Relaxed structures from a DFT study of Sb on Mo's site at the 1/2⟨111⟩ edge dislocation in Mo (Im-3m)

They can include metastable forms and reference structures, such as a clean host or a free molecule. Learned potentials proposed many of the starting structures, and made any amorphous part.

The defect in the dipole's cell (Mo608Sb), relaxed in PBEsol with the first 428 atoms held:
609
Lattice="39.4671 0 0 0.48 30.9928 -2.5555 0 0 7.6665" pbc="T T T"
Mo 0.737 15.525 -1.279
Mo 19.166 15.548 -1.276
Mo 3.352 15.666 -1.283
Mo 16.553 15.688 -1.271
Mo 5.978 15.79 -1.285
Mo 13.926 15.808 -1.269
Mo 8.623 15.868 -1.281
Mo 11.278 15.875 -1.274
Mo 3.249 20.169 -1.292
Mo 16.651 20.191 -1.264
Mo 5.921 20.255 -1.288
Mo 8.605 20.305 -1.281
Mo 11.294 20.31 -1.274
Mo 13.979 20.27 -1.267
Mo 19.516 24.539 -1.283
Mo 39.84 24.508 -1.276
Mo 3.116 24.606 -1.279
Mo 16.776 24.633 -1.279
Mo 5.853 24.684 -1.278
Mo 8.585 24.732 -1.278
Mo 11.314 24.739 -1.277
Mo 14.043 24.704 -1.277
Mo 22.545 28.731 -1.287
Mo 36.798 28.696 -1.271
Mo 39.632 28.833 -1.274
Mo 19.711 28.874 -1.284
Mo 2.982 28.958 -1.275
Mo 16.897 29.002 -1.282
Mo 5.782 29.067 -1.276
Mo 8.563 29.141 -1.276
Mo 14.105 29.103 -1.283
Mo 11.332 29.156 -1.281
Mo 7.921 9.15 -0.061
Mo 0.536 0.027 -0.001
Mo 17.433 0.123 -0.001
Mo 3.369 0.162 -0.002
Mo 6.193 0.287 -0.003
Mo 14.602 0.259 -0.001
Mo 8.998 0.365 -0.001
Mo 11.792 0.355 -0.001
Mo 26 4.092 0.002
Mo 28.751 4.053 -0.001
Mo 31.499 4.063 -0.003
Mo 34.255 4.121 -0.004
Mo 23.237 4.174 0.003
Mo 37.024 4.211 -0.005
Mo 0.342 4.321 -0.009
Mo 20.457 4.281 0.006
Mo 3.151 4.448 -0.015
Mo 17.654 4.41 0.012
Mo 6.005 4.602 -0.018
Mo 14.806 4.567 0.015
Mo 11.882 4.737 0
Mo 8.942 4.756 -0.001
Mo 26.061 8.509 -0.007
Mo 28.769 8.474 -0.003
Mo 31.477 8.481 0.001
Mo 34.185 8.527 0.005
Mo 23.36 8.578 -0.009
Mo 36.887 8.604 0.007
Mo 20.668 8.673 -0.008
Mo 39.581 8.703 0.005
Mo 2.783 8.817 0
Mo 17.996 8.785 -0.003
Mo 15.368 8.926 0.015
Mo 5.402 8.957 -0.021
Mo 10.372 9.237 0.008
Mo 20.845 13.179 -0.012
Mo 39.395 13.207 0.009
Mo 2.541 13.349 0.006
Mo 18.233 13.32 -0.008
Mo 5.145 13.5 0.004
Mo 15.631 13.474 -0.004
Mo 7.76 13.626 0.002
Mo 13.021 13.609 -0.001
Mo 10.391 13.67 0
Mo 2.426 17.883 -0.013
Mo 18.353 17.864 0.012
Mo 5.066 17.995 -0.012
Mo 15.719 17.981 0.014
Mo 7.724 18.072 -0.007
Mo 10.396 18.096 0.002
Mo 13.065 18.064 0.01
Mo 2.286 22.367 -0.008
Mo 15.813 22.448 0.007
Mo 18.508 22.36 0.006
Mo 4.986 22.452 -0.007
Mo 7.693 22.509 -0.004
Mo 10.401 22.529 0.001
Mo 13.109 22.507 0.004
Mo 21.483 26.634 -0.013
Mo 38.8 26.642 0.008
Mo 2.124 26.756 0.004
Mo 18.688 26.756 -0.007
Mo 4.898 26.854 0.002
Mo 7.657 26.924 0.001
Mo 10.407 26.95 0
Mo 13.156 26.926 -0.003
Mo 15.914 26.857 -0.004
Mo 30.145 30.628 -0.002
Mo 27.348 30.669 -0.003
Mo 32.944 30.681 0
Mo 24.531 30.783 -0.001
Mo 35.763 30.797 -0.001
Mo 21.696 30.924 -0.001
Mo 38.594 30.931 -0.001
Mo 12.836 9.119 0.058
Mo 4.847 6.682 1.25
Mo 7.726 6.818 1.226
Mo 30.587 1.847 1.276
Mo 25.041 1.926 1.281
Mo 27.819 1.855 1.279
Mo 33.362 1.905 1.274
Mo 22.242 2.038 1.281
Mo 36.157 2.006 1.274
Mo 38.969 2.127 1.272
Mo 19.421 2.17 1.283
Mo 2.33 2.26 1.269
Mo 16.58 2.319 1.285
Mo 5.179 2.408 1.269
Mo 8.033 2.543 1.271
Mo 13.721 2.477 1.281
Mo 10.875 2.571 1.279
Mo 25.12 6.316 1.276
Mo 27.85 6.268 1.276
Mo 30.578 6.262 1.276
Mo 33.309 6.298 1.277
Mo 22.385 6.396 1.278
Mo 36.044 6.367 1.277
Mo 19.643 6.496 1.283
Mo 38.785 6.46 1.275
Mo 2.066 6.567 1.267
Mo 16.886 6.612 1.296
Mo 14.068 6.742 1.31
Mo 11.056 6.852 1.3
Mo 22.534 10.842 1.262
Mo 38.594 10.906 1.29
Mo 1.764 11.03 1.288
Mo 19.887 10.957 1.265
Mo 17.268 11.093 1.27
Mo 4.369 11.178 1.281
Mo 14.681 11.264 1.281
Mo 6.945 11.353 1.271
Mo 12.107 11.42 1.286
Mo 9.524 11.462 1.274
Mo 1.608 15.573 1.275
Mo 17.425 15.642 1.284
Mo 4.225 15.71 1.271
Mo 6.857 15.822 1.271
Mo 14.804 15.772 1.287
Mo 9.509 15.879 1.276
Mo 12.163 15.86 1.284
Mo 1.477 20.097 1.264
Mo 4.138 20.201 1.263
Mo 14.872 20.248 1.29
Mo 17.538 20.157 1.291
Mo 6.814 20.276 1.27
Mo 9.502 20.311 1.276
Mo 12.19 20.302 1.284
Mo 1.288 24.542 1.279
Mo 4.029 24.635 1.277
Mo 17.689 24.604 1.276
Mo 6.765 24.704 1.276
Mo 9.495 24.739 1.278
Mo 12.223 24.732 1.278
Mo 14.953 24.684 1.278
Mo 23.495 28.68 1.269
Mo 37.745 28.743 1.284
Mo 20.653 28.828 1.27
Mo 1.106 28.876 1.282
Mo 3.917 28.997 1.28
Mo 17.833 28.961 1.272
Mo 6.712 29.097 1.28
Mo 12.255 29.145 1.275
Mo 15.033 29.074 1.272
Mo 9.486 29.154 1.278
Mo 37.95 4.246 2.55
Mo 1.275 4.361 2.545
Mo 4.096 4.495 2.539
Mo 6.971 4.659 2.537
Mo 26.964 8.493 2.55
Mo 21.564 8.639 2.547
Mo 24.26 8.552 2.547
Mo 6.254 9.014 2.521
Mo 8.748 9.203 2.507
Mo 19.102 13.271 2.546
Mo 3.303 17.923 2.542
Mo 5.95 18.025 2.544
Mo 3.185 22.398 2.547
Mo 5.887 22.475 2.549
Mo 19.617 26.718 2.547
Mo 1.48 0.072 2.554
Mo 18.378 0.075 2.554
Mo 4.312 0.206 2.554
Mo 15.544 0.216 2.554
Mo 7.13 0.321 2.553
Mo 12.727 0.331 2.556
Mo 9.93 0.373 2.554
Mo 24.16 4.143 2.558
Mo 26.917 4.074 2.557
Mo 29.666 4.051 2.554
Mo 32.417 4.078 2.552
Mo 35.176 4.148 2.552
Mo 21.386 4.243 2.561
Mo 18.592 4.365 2.566
Mo 15.761 4.51 2.57
Mo 12.871 4.684 2.567
Mo 9.923 4.78 2.555
Mo 29.671 8.472 2.554
Mo 32.38 8.492 2.558
Mo 35.087 8.55 2.561
Mo 37.787 8.635 2.562
Mo 1.008 8.739 2.56
Mo 18.882 8.746 2.551
Mo 3.665 8.86 2.552
Mo 16.235 8.876 2.562
Mo 13.665 9.045 2.599
Mo 11.18 9.222 2.593
Mo 0.801 13.253 2.564
Mo 3.409 13.399 2.561
Mo 16.498 13.422 2.551
Mo 6.015 13.547 2.559
Mo 13.892 13.569 2.553
Mo 8.635 13.652 2.557
Mo 11.269 13.661 2.556
Mo 16.6 17.945 2.569
Mo 13.952 18.041 2.567
Mo 8.614 18.086 2.55
Mo 11.287 18.092 2.56
Mo 16.712 22.421 2.562
Mo 8.596 22.52 2.553
Mo 11.304 22.526 2.557
Mo 14.012 22.491 2.56
Mo 39.732 26.682 2.562
Mo 3.05 26.791 2.558
Mo 16.837 26.826 2.55
Mo 5.819 26.882 2.557
Mo 8.574 26.938 2.556
Mo 11.323 26.948 2.554
Mo 14.074 26.907 2.552
Mo 28.282 30.645 2.554
Mo 31.076 30.636 2.555
Mo 25.472 30.74 2.554
Mo 33.881 30.716 2.556
Mo 36.706 30.841 2.555
Mo 22.642 30.876 2.555
Mo 39.539 30.976 2.555
Mo 28.742 1.844 3.833
Mo 25.969 1.896 3.836
Mo 31.511 1.86 3.83
Mo 34.292 1.935 3.829
Mo 23.177 1.997 3.836
Mo 37.092 2.045 3.829
Mo 20.364 2.124 3.837
Mo 0.443 2.17 3.827
Mo 3.277 2.308 3.824
Mo 17.53 2.267 3.84
Mo 14.674 2.425 3.839
Mo 6.132 2.458 3.825
Mo 8.98 2.568 3.826
Mo 11.822 2.555 3.837
Mo 26.031 6.296 3.831
Mo 28.759 6.262 3.831
Mo 31.488 6.269 3.831
Mo 34.22 6.318 3.832
Mo 23.297 6.366 3.832
Mo 36.957 6.397 3.832
Mo 0.233 6.494 3.828
Mo 20.558 6.461 3.835
Mo 2.987 6.605 3.816
Mo 17.809 6.572 3.845
Mo 5.788 6.724 3.801
Mo 8.73 6.847 3.791
Mo 36.823 10.834 3.845
Mo 20.767 10.916 3.819
Mo 39.476 10.945 3.845
Mo 18.138 11.045 3.824
Mo 2.636 11.076 3.842
Mo 5.231 11.236 3.833
Mo 15.54 11.203 3.832
Mo 7.805 11.399 3.826
Mo 12.967 11.376 3.841
Mo 10.387 11.468 3.835
Mo 2.48 15.62 3.828
Mo 18.296 15.595 3.837
Mo 15.679 15.732 3.841
Mo 5.101 15.752 3.825
Mo 7.739 15.848 3.828
Mo 13.045 15.837 3.841
Mo 10.394 15.881 3.835
Mo 2.362 20.134 3.819
Mo 18.423 20.121 3.846
Mo 5.028 20.23 3.821
Mo 15.762 20.221 3.846
Mo 7.709 20.293 3.827
Mo 10.398 20.313 3.834
Mo 13.085 20.288 3.841
Mo 2.202 24.575 3.833
Mo 18.602 24.572 3.83
Mo 4.942 24.661 3.832
Mo 7.675 24.72 3.832
Mo 10.405 24.741 3.833
Mo 13.133 24.72 3.833
Mo 15.864 24.66 3.832
Mo 35.848 28.646 3.84
Mo 21.598 28.781 3.825
Mo 38.689 28.789 3.839
Mo 2.045 28.918 3.836
Mo 18.771 28.919 3.827
Mo 4.851 29.034 3.835
Mo 15.964 29.04 3.828
Mo 7.638 29.122 3.835
Mo 13.179 29.128 3.829
Mo 10.409 29.159 3.832
Mo 15.018 6.695 3.86
Mo 12.106 6.833 3.881
Mo 19.324 0.027 5.11
Mo 2.425 0.117 5.11
Mo 5.254 0.248 5.109
Mo 16.488 0.17 5.109
Mo 8.065 0.348 5.109
Mo 13.663 0.298 5.111
Mo 10.86 0.369 5.109
Mo 25.081 4.116 5.113
Mo 27.834 4.061 5.111
Mo 30.582 4.054 5.108
Mo 33.335 4.097 5.107
Mo 22.313 4.207 5.115
Mo 36.099 4.179 5.106
Mo 19.526 4.322 5.119
Mo 38.878 4.283 5.103
Mo 2.211 4.403 5.099
Mo 5.047 4.546 5.093
Mo 16.71 4.458 5.126
Mo 13.843 4.626 5.127
Mo 7.948 4.712 5.099
Mo 10.895 4.772 5.108
Mo 25.16 8.528 5.103
Mo 27.866 8.482 5.106
Mo 30.574 8.474 5.11
Mo 33.283 8.508 5.114
Mo 22.462 8.607 5.102
Mo 35.988 8.576 5.117
Mo 19.774 8.708 5.104
Mo 38.685 8.668 5.117
Mo 1.898 8.776 5.114
Mo 17.114 8.829 5.112
Mo 4.54 8.907 5.101
Mo 14.512 8.981 5.139
Mo 7.095 9.082 5.061
Mo 9.574 9.234 5.087
Mo 19.972 13.224 5.099
Mo 38.521 13.163 5.121
Mo 1.672 13.3 5.119
Mo 4.277 13.45 5.115
Mo 17.365 13.37 5.104
Mo 14.762 13.523 5.107
Mo 6.886 13.59 5.114
Mo 12.146 13.64 5.111
Mo 9.513 13.667 5.112
Mo 1.55 17.84 5.099
Mo 17.478 17.906 5.124
Mo 4.184 17.96 5.098
Mo 14.837 18.013 5.123
Mo 6.836 18.051 5.101
Mo 9.504 18.094 5.109
Mo 12.177 18.081 5.118
Mo 1.388 22.334 5.103
Mo 4.085 22.426 5.103
Mo 17.611 22.392 5.118
Mo 6.79 22.494 5.105
Mo 9.499 22.527 5.11
Mo 12.207 22.519 5.113
Mo 14.913 22.471 5.117
Mo 1.196 26.72 5.116
Mo 20.548 26.677 5.101
Mo 3.974 26.824 5.113
Mo 17.761 26.792 5.105
Mo 6.739 26.905 5.112
Mo 9.491 26.947 5.111
Mo 12.239 26.94 5.108
Mo 14.993 26.884 5.107
Mo 29.214 30.631 5.111
Mo 26.411 30.701 5.109
Mo 32.009 30.654 5.112
Mo 23.587 30.829 5.11
Mo 34.821 30.755 5.111
Mo 37.65 30.886 5.111
Mo 20.75 30.972 5.11
Mo 12.011 9.179 5.168
Mo 6.746 6.771 6.35
Mo 29.665 1.842 6.388
Mo 26.895 1.872 6.391
Mo 32.435 1.88 6.385
Mo 24.11 1.959 6.391
Mo 35.223 1.969 6.385
Mo 21.304 2.08 6.392
Mo 38.03 2.085 6.383
Mo 1.385 2.214 6.382
Mo 18.477 2.218 6.394
Mo 4.227 2.357 6.38
Mo 15.628 2.372 6.396
Mo 7.084 2.505 6.384
Mo 12.77 2.521 6.391
Mo 9.927 2.575 6.386
Mo 24.209 6.34 6.387
Mo 26.94 6.28 6.386
Mo 29.668 6.26 6.387
Mo 32.398 6.281 6.387
Mo 35.132 6.341 6.387
Mo 21.472 6.427 6.389
Mo 37.871 6.428 6.387
Mo 1.149 6.53 6.381
Mo 18.727 6.533 6.397
Mo 3.913 6.644 6.367
Mo 15.956 6.653 6.412
Mo 13.098 6.794 6.433
Mo 9.837 6.851 6.375
Mo 21.649 10.878 6.373
Mo 37.71 10.868 6.401
Mo 0.888 10.987 6.401
Mo 19.011 11 6.377
Mo 3.505 11.125 6.396
Mo 16.403 11.146 6.383
Mo 6.089 11.297 6.385
Mo 13.826 11.325 6.396
Mo 8.665 11.438 6.381
Mo 11.248 11.452 6.396
Sb 29.683 19.538 -1.282
Mo 27.028 19.63 -1.301
Mo 32.34 19.61 -1.26
Mo 24.506 19.795 -1.284
Mo 34.862 19.769 -1.274
Mo 37.45 19.928 -1.288
Mo 21.919 19.954 -1.27
Mo 0.594 20.057 -1.291
Mo 19.306 20.082 -1.267
Mo 27.963 24.173 -1.337
Mo 25.055 24.308 -1.309
Mo 22.263 24.427 -1.294
Mo 37.089 24.398 -1.262
Mo 28.252 28.445 -1.284
Mo 31.096 28.434 -1.272
Mo 33.945 28.547 -1.272
Mo 25.401 28.574 -1.285
Mo 31.364 24.161 -1.222
Mo 34.291 24.283 -1.246
Mo 28.785 12.905 -0.006
Mo 31.46 12.912 0.003
Mo 26.12 12.958 -0.013
Mo 34.125 12.974 0.008
Mo 23.471 13.052 -0.015
Mo 36.769 13.079 0.011
Mo 28.788 17.286 0.021
Mo 31.443 17.35 -0.002
Mo 26.167 17.424 0.003
Mo 34.065 17.451 0.002
Mo 23.569 17.576 -0.001
Mo 36.664 17.605 -0.007
Mo 20.966 17.724 0.008
Mo 39.275 17.748 -0.009
Mo 28.877 21.844 -0.011
Mo 26.39 21.957 -0.047
Mo 33.819 22.001 0.039
Mo 23.83 22.121 -0.014
Mo 36.409 22.143 0.003
Mo 21.185 22.255 0.003
Mo 39.069 22.265 -0.005
Mo 30.154 26.223 -0.002
Mo 27.205 26.316 -0.017
Mo 33.111 26.349 0.018
Mo 24.311 26.491 -0.017
Mo 35.982 26.51 0.015
Mo 31.317 21.797 0.053
Mo 26.002 24.259 1.24
Mo 25.198 10.748 1.263
Mo 27.882 10.698 1.27
Mo 30.57 10.685 1.276
Mo 33.258 10.725 1.286
Mo 35.936 10.8 1.29
Mo 27.907 15.132 1.272
Mo 30.568 15.112 1.282
Mo 25.266 15.223 1.267
Mo 33.209 15.186 1.282
Mo 35.848 15.29 1.284
Mo 22.645 15.354 1.27
Mo 38.464 15.429 1.28
Mo 20.035 15.498 1.277
Mo 30.571 19.537 1.326
Mo 27.966 19.582 1.25
Mo 25.384 19.734 1.271
Mo 33.134 19.655 1.302
Mo 35.704 19.826 1.273
Mo 22.8 19.904 1.28
Mo 20.179 20.042 1.29
Mo 38.311 19.973 1.268
Mo 29.004 24.167 1.271
Mo 32.359 24.177 1.325
Mo 35.233 24.325 1.306
Mo 23.185 24.388 1.256
Mo 38.009 24.436 1.287
Mo 20.429 24.504 1.27
Mo 29.198 28.431 1.274
Mo 26.353 28.524 1.272
Mo 32.043 28.461 1.282
Mo 34.898 28.596 1.285
Mo 27.003 12.927 2.547
Mo 24.352 13.017 2.541
Mo 21.717 13.133 2.542
Mo 37.533 17.653 2.548
Mo 0.677 17.795 2.545
Mo 29.692 21.781 2.546
Mo 27.227 21.887 2.491
Mo 24.696 22.074 2.535
Mo 0.492 22.3 2.549
Mo 31.143 26.255 2.547
Mo 25.268 26.433 2.538
Mo 22.419 26.59 2.54
Mo 29.676 12.905 2.553
Mo 32.352 12.921 2.558
Mo 35.007 13.007 2.565
Mo 37.647 13.119 2.567
Mo 29.681 17.316 2.553
Mo 27.043 17.382 2.551
Mo 32.321 17.369 2.555
Mo 24.437 17.523 2.556
Mo 34.929 17.503 2.551
Mo 21.836 17.677 2.56
Mo 19.226 17.819 2.565
Mo 32.149 21.864 2.617
Mo 34.672 22.049 2.576
Mo 22.072 22.214 2.555
Mo 37.292 22.187 2.554
Mo 19.403 22.326 2.561
Mo 28.191 26.27 2.562
Mo 34.074 26.405 2.573
Mo 36.927 26.557 2.569
Mo 26.093 10.729 3.82
Mo 28.779 10.686 3.829
Mo 31.468 10.695 3.835
Mo 34.155 10.743 3.843
Mo 23.42 10.807 3.818
Mo 28.79 15.115 3.823
Mo 31.451 15.126 3.833
Mo 26.151 15.198 3.823
Mo 34.096 15.21 3.839
Mo 23.517 15.307 3.823
Mo 36.721 15.336 3.838
Mo 20.905 15.45 3.829
Mo 39.335 15.477 3.833
Mo 28.796 19.546 3.778
Mo 26.235 19.675 3.804
Mo 33.985 19.709 3.836
Mo 23.664 19.852 3.834
Mo 36.568 19.878 3.828
Mo 21.057 19.998 3.84
Mo 39.189 20.016 3.819
Mo 26.976 24.197 3.789
Mo 30.289 24.167 3.833
Mo 24.115 24.351 3.804
Mo 21.345 24.466 3.823
Mo 38.927 24.473 3.839
Mo 30.15 28.429 3.835
Mo 27.305 28.479 3.828
Mo 32.993 28.5 3.838
Mo 24.447 28.627 3.824
Mo 31.402 19.569 3.855
Mo 33.338 24.235 3.874
Mo 36.166 24.361 3.855
Mo 28.058 21.817 5.046
Mo 27.893 12.916 5.102
Mo 30.569 12.903 5.11
Mo 25.232 12.983 5.098
Mo 33.236 12.951 5.118
Mo 35.89 13.04 5.122
Mo 22.593 13.093 5.096
Mo 30.574 17.281 5.084
Mo 27.92 17.36 5.108
Mo 33.197 17.408 5.102
Mo 25.3 17.47 5.105
Mo 22.704 17.627 5.115
Mo 35.798 17.555 5.108
Mo 38.403 17.701 5.101
Mo 20.095 17.771 5.118
Mo 30.501 21.837 5.108
Mo 25.551 22.027 5.072
Mo 35.536 22.094 5.124
Mo 22.955 22.169 5.106
Mo 38.178 22.228 5.107
Mo 20.294 22.292 5.114
Mo 29.183 26.229 5.113
Mo 32.132 26.294 5.126
Mo 26.228 26.375 5.093
Mo 23.363 26.541 5.094
Mo 35.032 26.46 5.127
Mo 37.866 26.601 5.122
Mo 32.986 21.929 5.159
Mo 26.986 10.71 6.379
Mo 29.674 10.687 6.386
Mo 32.364 10.707 6.393
Mo 24.31 10.779 6.372
Mo 35.044 10.773 6.401
Mo 29.679 15.102 6.385
Mo 32.338 15.145 6.395
Mo 27.021 15.154 6.377
Mo 34.972 15.249 6.396
Mo 24.391 15.264 6.376
Mo 21.774 15.402 6.383
Mo 37.593 15.383 6.392
